Relaxed structures from a DFT study of AlCpI2 adsorbed on Al/Ir-terminated IrAl(110)

They can include metastable forms and reference structures, such as a clean host or a free molecule. Learned potentials proposed many of the starting structures, and made any amorphous part.

A slab (Al33C5H5I2Ir32), relaxed in rev-vdW-DF2 with the first 32 atoms held:
77
Lattice="10.4141 0 0 -3.4714 9.8185 0 0 0 22.5" pbc="T T F"
Ir 0.868 1.227 6
Al 3.471 1.227 6
Ir 6.075 1.227 6
Al 8.678 1.227 6
Al 0 3.682 6
Ir 2.603 3.682 6
Al 5.207 3.682 6
Ir 7.81 3.682 6
Ir -0.868 6.136 6
Al 1.736 6.136 6
Ir 4.339 6.136 6
Al 6.943 6.136 6
Al -1.736 8.591 6
Ir 0.868 8.591 6
Al 3.471 8.591 6
Ir 6.075 8.591 6
Al 0 0 8.126
Ir 2.603 0 8.126
Al 5.207 0 8.126
Ir 7.81 0 8.126
Ir -0.868 2.455 8.126
Al 1.736 2.455 8.126
Ir 4.339 2.455 8.126
Al 6.943 2.455 8.126
Al -1.736 4.909 8.126
Ir 0.868 4.909 8.126
Al 3.471 4.909 8.126
Ir 6.075 4.909 8.126
Ir -2.603 7.364 8.126
Al 0 7.364 8.126
Ir 2.603 7.364 8.126
Al 5.207 7.364 8.126
Ir 0.84 1.237 10.232
Ir 6.053 1.241 10.211
Ir 2.596 3.693 10.239
Ir 7.841 3.659 10.213
Ir -0.826 6.117 10.225
Ir 4.335 6.143 10.188
Ir 0.848 8.599 10.202
Ir 6.066 8.594 10.196
Al 3.47 1.232 10.294
Al 8.667 1.212 10.296
Al 0.004 3.678 10.295
Al 5.213 3.7 10.263
Al 6.945 6.15 10.256
Al 1.741 6.151 10.306
Al -1.75 8.578 10.256
Al 3.463 8.591 10.256
Ir 2.608 0.004 12.334
Ir 4.355 2.512 12.347
Ir 6.091 4.945 12.255
Ir -2.601 7.367 12.272
Ir 2.631 7.401 12.295
Ir 4.295 9.777 12.285
Al 1.749 2.437 12.441
Al 6.946 2.432 12.401
Ir -0.873 2.484 12.424
Ir 0.846 4.852 12.432
Al 3.49 4.977 12.425
Al 8.629 4.963 12.399
Al 0.021 7.398 12.486
Al 1.718 9.794 12.503
Al 6.924 9.793 12.454
Al 5.224 7.371 12.582
C -1.01 3.48 14.429
C -0.052 4.64 14.44
C -0.237 2.26 14.53
C 1.291 4.096 14.495
Al 2.539 0.967 14.574
C 1.214 2.6 14.801
H 8.411 3.582 14.874
H 9.743 1.376 15.004
H 2.093 4.667 14.968
H -0.326 5.568 14.95
I 4.742 2.52 15.106
H 1.386 2.525 15.898
I -1.312 9.336 16.632

A slab (Al33C5H5I2Ir32), relaxed in rev-vdW-DF2 with the first 32 atoms held:
77
Lattice="10.4141 0 0 -3.4714 9.8185 0 0 0 22.5" pbc="T T F"
Ir 0.868 1.227 6
Al 3.471 1.227 6
Ir 6.075 1.227 6
Al 8.678 1.227 6
Al 0 3.682 6
Ir 2.603 3.682 6
Al 5.207 3.682 6
Ir 7.81 3.682 6
Ir -0.868 6.136 6
Al 1.736 6.136 6
Ir 4.339 6.136 6
Al 6.943 6.136 6
Al -1.736 8.591 6
Ir 0.868 8.591 6
Al 3.471 8.591 6
Ir 6.075 8.591 6
Al 0 0 8.126
Ir 2.603 0 8.126
Al 5.207 0 8.126
Ir 7.81 0 8.126
Ir -0.868 2.455 8.126
Al 1.736 2.455 8.126
Ir 4.339 2.455 8.126
Al 6.943 2.455 8.126
Al -1.736 4.909 8.126
Ir 0.868 4.909 8.126
Al 3.471 4.909 8.126
Ir 6.075 4.909 8.126
Ir -2.603 7.364 8.126
Al 0 7.364 8.126
Ir 2.603 7.364 8.126
Al 5.207 7.364 8.126
Ir 0.84 1.22 10.217
Ir 6.047 1.245 10.226
Ir 2.611 3.705 10.232
Ir 7.827 3.659 10.218
Ir -0.836 6.129 10.226
Ir 4.353 6.131 10.206
Al 6.942 6.142 10.244
Ir 0.843 8.607 10.211
Ir 6.081 8.581 10.211
Al 3.479 1.229 10.296
Al 8.664 1.208 10.292
Al 0 3.682 10.274
Al 5.209 3.684 10.28
Al 1.742 6.158 10.301
Al -1.743 8.581 10.276
Al 3.461 8.592 10.258
Al 1.714 2.472 12.261
Al -1.726 4.907 12.329
Ir 6.132 4.925 12.298
Ir 7.819 7.306 12.306
Ir 2.617 7.389 12.29
Ir 4.303 9.795 12.286
Ir 2.607 0.016 12.367
Al 6.946 2.417 12.402
Ir -0.848 2.473 12.426
Ir 4.319 2.507 12.42
Ir 0.846 4.853 12.444
Al 3.493 4.984 12.44
Al 6.926 9.784 12.447
Al 0.034 7.409 12.47
Al 5.15 7.412 12.496
Al 1.736 9.774 12.516
Al 2.709 1.32 14.363
C -1.011 3.451 14.415
C -0.088 4.646 14.434
C -0.196 2.26 14.539
C 1.27 4.147 14.538
I 6.732 6.266 14.745
C 1.228 2.656 14.892
H 8.409 3.526 14.864
H -0.41 5.57 14.922
H 9.792 1.362 14.995
H 2.039 4.764 15.008
I 4.872 2.488 15.274
H 1.312 2.62 16.003

A slab (Al33C5H5I2Ir32), relaxed in rev-vdW-DF2 with the first 32 atoms held:
77
Lattice="10.4141 0 0 -3.4714 9.8185 0 0 0 22.5" pbc="T T F"
Ir 0.868 1.227 6
Al 3.471 1.227 6
Ir 6.075 1.227 6
Al 8.678 1.227 6
Al 0 3.682 6
Ir 2.603 3.682 6
Al 5.207 3.682 6
Ir 7.81 3.682 6
Ir -0.868 6.136 6
Al 1.736 6.136 6
Ir 4.339 6.136 6
Al 6.943 6.136 6
Al -1.736 8.591 6
Ir 0.868 8.591 6
Al 3.471 8.591 6
Ir 6.075 8.591 6
Al 0 0 8.126
Ir 2.603 0 8.126
Al 5.207 0 8.126
Ir 7.81 0 8.126
Ir -0.868 2.455 8.126
Al 1.736 2.455 8.126
Ir 4.339 2.455 8.126
Al 6.943 2.455 8.126
Al -1.736 4.909 8.126
Ir 0.868 4.909 8.126
Al 3.471 4.909 8.126
Ir 6.075 4.909 8.126
Ir -2.603 7.364 8.126
Al 0 7.364 8.126
Ir 2.603 7.364 8.126
Al 5.207 7.364 8.126
Ir 6.106 1.212 10.198
Ir 0.841 1.259 10.229
Ir 2.592 3.686 10.194
Ir 7.847 3.66 10.234
Ir 4.308 6.139 10.207
Ir -0.892 6.157 10.216
Ir 0.892 8.569 10.222
Ir 6.085 8.59 10.196
Al 3.489 1.235 10.256
Al 8.696 1.257 10.297
Al -0.002 3.683 10.31
Al 5.202 3.659 10.255
Al 1.726 6.131 10.287
Al 6.935 6.129 10.272
Al -1.729 8.602 10.284
Al 3.459 8.572 10.263
Ir 2.641 0.039 12.263
Ir 4.348 2.448 12.284
Ir 0.88 4.919 12.29
Ir 6.051 4.856 12.25
Al 5.224 7.322 12.34
Ir 4.351 9.794 12.282
Al 0.037 0.006 12.378
Al 8.669 4.904 12.399
Ir -2.568 7.33 12.355
Ir 2.608 7.366 12.388
Al 5.227 0.048 12.501
Ir -0.853 2.455 12.529
Al 1.783 2.474 12.485
Al 3.472 4.866 12.508
Al 0.009 7.384 12.472
Al 6.903 2.398 12.552
Al 4.78 9.401 14.576
C 9.25 3.261 14.691
H -0.544 4.163 14.711
C -0.599 1.973 14.937
I 7.126 7.765 15.002
H 0.47 1.802 15.06
H 7.199 4.098 15.211
I 2.844 7.565 15.212
C 7.89 3.255 15.255
C 8.818 1.157 15.708
C 7.661 2.064 15.872
H 6.731 1.784 16.37
H 9.242 0.732 16.633
